Relaxed structures: C2/m TaTe2(20-1) on Pm-3m AuZn(110)

4 cells of TaTe2(20-1) on 10 of AuZn(110), with [132] along [1-11]; the film is strained by +0.6% and −2.4% in the plane and +0.9% along its normal. The learned potential PET-MAD placed the film on the substrate, for up to three pairs of terminations. DFT then relaxed up to 6 Å on each side of the interface, with the rest of the substrate held and the rest of the film rigid, and the same atoms of each slab alone.

The interface (60 Au, 24 Ta, 48 Te and 60 Zn atoms), relaxed in r2SCAN+rVV10:
192
Lattice="6.2797 8.8809 0 -12.5594 4.4404 0 0 0 38.4" pbc="T T F"
Zn -10.992 4.438 6.937
Zn -7.852 4.438 6.937
Zn -4.712 4.438 6.937
Zn -1.573 4.438 6.937
Zn 1.567 4.438 6.937
Zn -7.852 8.879 6.937
Zn -4.712 8.879 6.937
Zn -1.572 8.879 6.937
Zn 1.567 8.879 6.937
Zn 4.707 8.879 6.937
Au -3.144 2.217 7.026
Au -0.004 2.216 7.026
Au -9.423 6.657 7.026
Au -6.284 6.657 7.026
Au -3.144 6.657 7.026
Au -0.004 6.657 7.026
Au 3.136 6.657 7.026
Au -6.284 11.097 7.026
Au -3.144 11.097 7.026
Au -0.004 11.097 7.026
Zn -4.712 2.22 9.208
Zn -1.573 2.22 9.208
Zn 1.567 2.22 9.208
Au -9.42 4.438 9.243
Au -6.28 4.438 9.243
Au -3.14 4.438 9.243
Au 0 4.438 9.243
Au 3.14 4.438 9.243
Zn -7.852 6.661 9.208
Zn -4.712 6.661 9.208
Zn -1.573 6.661 9.208
Zn 1.567 6.661 9.208
Zn 4.707 6.661 9.208
Au -6.28 8.879 9.243
Au -3.14 8.879 9.243
Au 0 8.879 9.243
Au 3.139 8.879 9.243
Au 6.279 8.878 9.243
Zn -4.712 11.101 9.208
Zn -1.573 11.101 9.208
Au -6.28 2.22 11.427
Au -3.14 2.22 11.427
Au 0 2.22 11.427
Zn -10.989 4.44 11.427
Zn -7.85 4.44 11.427
Zn -4.71 4.44 11.427
Zn -1.57 4.44 11.427
Zn 1.57 4.44 11.427
Au -9.42 6.661 11.427
Au -6.28 6.661 11.427
Au -3.14 6.661 11.427
Au 0 6.661 11.427
Au 3.14 6.661 11.427
Zn -7.85 8.881 11.427
Zn -4.71 8.881 11.427
Zn -1.57 8.881 11.427
Zn 1.57 8.881 11.427
Zn 4.71 8.881 11.427
Au -6.28 11.101 11.427
Au -3.14 11.101 11.427
Au 0.012 0.031 13.641
Zn 1.563 2.235 13.623
Au -9.398 4.438 13.641
Au -6.211 4.504 13.602
Au 3.048 4.484 13.6
Zn -7.889 6.706 13.571
Zn -4.642 6.708 13.58
Zn 1.464 6.678 13.626
Zn 4.683 6.694 13.555
Au -6.308 8.935 13.592
Au -3.063 8.9 13.63
Au -0.009 8.936 13.599
Au 3.108 8.908 13.576
Zn -1.508 11.174 13.592
Zn -1.612 2.234 13.706
Zn -4.665 2.284 13.662
Zn -1.507 6.668 13.739
Zn -4.68 11.113 13.666
Au -0.044 4.439 13.78
Au -3.082 4.462 13.785
Au 3.123 6.724 15.71
Au -6.284 6.773 15.664
Zn -4.719 8.992 15.681
Zn 4.609 9.031 15.732
Au -6.418 11.155 15.736
Au 0.065 2.279 15.838
Zn -10.942 4.378 15.793
Zn -7.689 4.46 15.825
Au -9.358 6.572 15.791
Au -3.23 6.624 15.846
Zn -1.494 8.731 15.816
Zn -7.981 8.899 15.764
Zn 1.557 8.898 15.768
Au -2.958 11.083 15.78
Au -0.001 11.063 15.84
Zn -4.903 4.483 15.949
Au -3.292 2.34 15.993
Zn 1.773 4.399 15.954
Au 0.197 6.565 16.02
Zn -1.539 4.465 16.073
Au -0.07 0.054 17.784
Au -6.317 8.947 17.786
Au -3.222 8.859 17.81
Zn -4.711 11.148 17.839
Au -9.282 4.375 17.898
Au 3.084 9.001 17.937
Zn -1.524 2.373 18.017
Zn -1.617 6.548 17.979
Zn -10.867 6.64 18.002
Zn -7.74 6.652 17.994
Zn -4.88 6.663 18.021
Zn 4.63 6.726 18
Au 0.059 8.786 17.968
Au -3.367 4.424 18.079
Au 0.286 4.482 18.125
Au -9.227 8.814 18.24
Zn -1.538 10.994 18.17
Au -6.376 4.434 18.312
Zn -4.934 2.174 18.395
Zn 1.901 6.683 18.385
Te -10.485 5.395 20.545
Te -1.053 7.564 20.573
Te -6.274 11.325 20.562
Te -1.553 1.316 20.667
Te -4.675 7.918 20.692
Te -3.11 4.621 20.825
Te 0.332 4.214 20.936
Te -2.7 10.844 20.851
Te -8.444 8.362 21.146
Te -6.749 4.962 21.226
Te 2.588 7.199 21.189
Te 1.097 10.559 21.225
Ta -6.107 9.413 22.521
Ta 0.426 1.885 22.639
Ta 4.95 8.244 22.574
Ta -2.643 8.547 22.634
Ta -4.539 12.388 22.575
Ta -2.895 2.618 22.677
Ta -1.344 5.768 22.701
Ta -8.977 6.033 22.676
Ta -4.487 6.036 22.679
Ta 0.443 8.243 22.724
Ta -7.33 2.639 22.789
Ta 2.02 4.934 22.795
Te -6.7 7.101 24.082
Te -8.214 10.389 24.107
Te -5.058 3.711 24.181
Te 2.764 9.226 24.152
Te -4.412 10.101 24.396
Te -1.239 3.431 24.525
Te -8.815 4.09 24.603
Te -10.354 7.367 24.649
Te -12.373 4.463 24.687
Te 0.62 6.33 24.705
Te -0.933 9.588 24.701
Te -2.961 6.738 24.758
Te -1.511 1.274 27.613
Te -3.081 4.604 27.613
Te -6.605 5.044 27.552
Te 2.815 7.264 27.552
Te -4.651 7.935 27.613
Te -8.175 8.374 27.552
Te 1.245 10.595 27.552
Te -6.221 11.265 27.613
Te 0.693 4.286 28.089
Te -10.297 5.396 28.089
Te -0.877 7.616 28.089
Te -2.447 10.946 28.089
Ta -3.153 2.54 29.544
Ta -6.399 3.107 29.479
Ta 3.02 5.327 29.479
Ta -4.723 5.87 29.544
Ta -7.969 6.437 29.479
Ta 4.696 8.091 29.544
Ta 1.45 8.657 29.479
Ta -6.293 9.201 29.544
Ta 0.111 1.983 29.611
Ta -1.459 5.314 29.611
Ta -3.029 8.644 29.611
Ta -4.598 11.974 29.611
Te -8.552 4.139 31.035
Te 0.868 6.36 31.035
Te -10.122 7.47 31.035
Te -0.702 9.69 31.035
Te -1.252 3.382 31.536
Te -4.795 3.807 31.49
Te -12.241 4.492 31.536
Te -2.822 6.712 31.536
Te -6.365 7.138 31.49
Te 3.055 9.358 31.49
Te -4.392 10.043 31.536
Te -7.935 10.468 31.49

The strained slab of C2/m TaTe2(20-1) alone (24 Ta and 48 Te atoms), relaxed in r2SCAN+rVV10:
72
Lattice="6.2797 8.8809 0 -12.5594 4.4404 0 0 0 24" pbc="T T F"
Te -10.553 5.339 6.481
Te -1.134 7.56 6.481
Te -1.598 1.269 6.595
Te -3.202 4.639 6.59
Te -4.738 7.93 6.594
Te -6.341 11.299 6.591
Te 0.314 4.177 6.788
Te -2.826 10.838 6.788
Te -6.872 4.981 7.069
Te 2.548 7.201 7.069
Te -8.469 8.307 7.062
Te 0.951 10.528 7.063
Ta -3.038 2.657 8.499
Ta -6.178 9.316 8.5
Ta 0.411 1.814 8.579
Ta -1.458 5.76 8.577
Ta -9.026 6.017 8.628
Ta -4.589 5.99 8.566
Ta 0.395 8.237 8.628
Ta 4.83 8.21 8.566
Ta -2.729 8.473 8.579
Ta -4.597 12.421 8.577
Ta -7.412 2.707 8.654
Ta 2.009 4.926 8.654
Te -5.135 3.708 10.088
Te -6.746 7.039 10.065
Te 2.673 9.26 10.064
Te -8.274 10.369 10.088
Te -1.353 3.401 10.357
Te -4.493 10.062 10.357
Te -8.88 4.071 10.559
Te 0.54 6.29 10.558
Te -10.43 7.38 10.561
Te -1.01 9.601 10.56
Te -12.454 4.465 10.659
Te -3.035 6.685 10.659
Te -6.682 5.027 13.446
Te 2.738 7.248 13.446
Te -8.252 8.358 13.446
Te 1.168 10.578 13.446
Te -1.588 1.258 13.507
Te -3.158 4.588 13.507
Te -4.728 7.918 13.507
Te -6.298 11.248 13.507
Te 0.616 4.269 13.983
Te -10.374 5.379 13.983
Te -0.954 7.6 13.983
Te -2.524 10.93 13.983
Ta -3.23 2.523 15.438
Ta -6.476 3.09 15.373
Ta 2.944 5.31 15.373
Ta -4.8 5.854 15.438
Ta -8.046 6.42 15.373
Ta 4.62 8.074 15.438
Ta 1.374 8.64 15.373
Ta -6.37 9.184 15.438
Ta 0.035 1.967 15.505
Ta -1.535 5.297 15.505
Ta -3.105 8.627 15.505
Ta -4.675 11.958 15.505
Te -8.629 4.123 16.929
Te 0.791 6.343 16.929
Te -10.198 7.453 16.929
Te -0.779 9.674 16.929
Te -1.329 3.366 17.43
Te -4.871 3.791 17.384
Te -12.318 4.476 17.43
Te -2.898 6.696 17.43
Te -6.441 7.121 17.384
Te 2.978 9.341 17.384
Te -4.468 10.026 17.43
Te -8.011 10.451 17.384
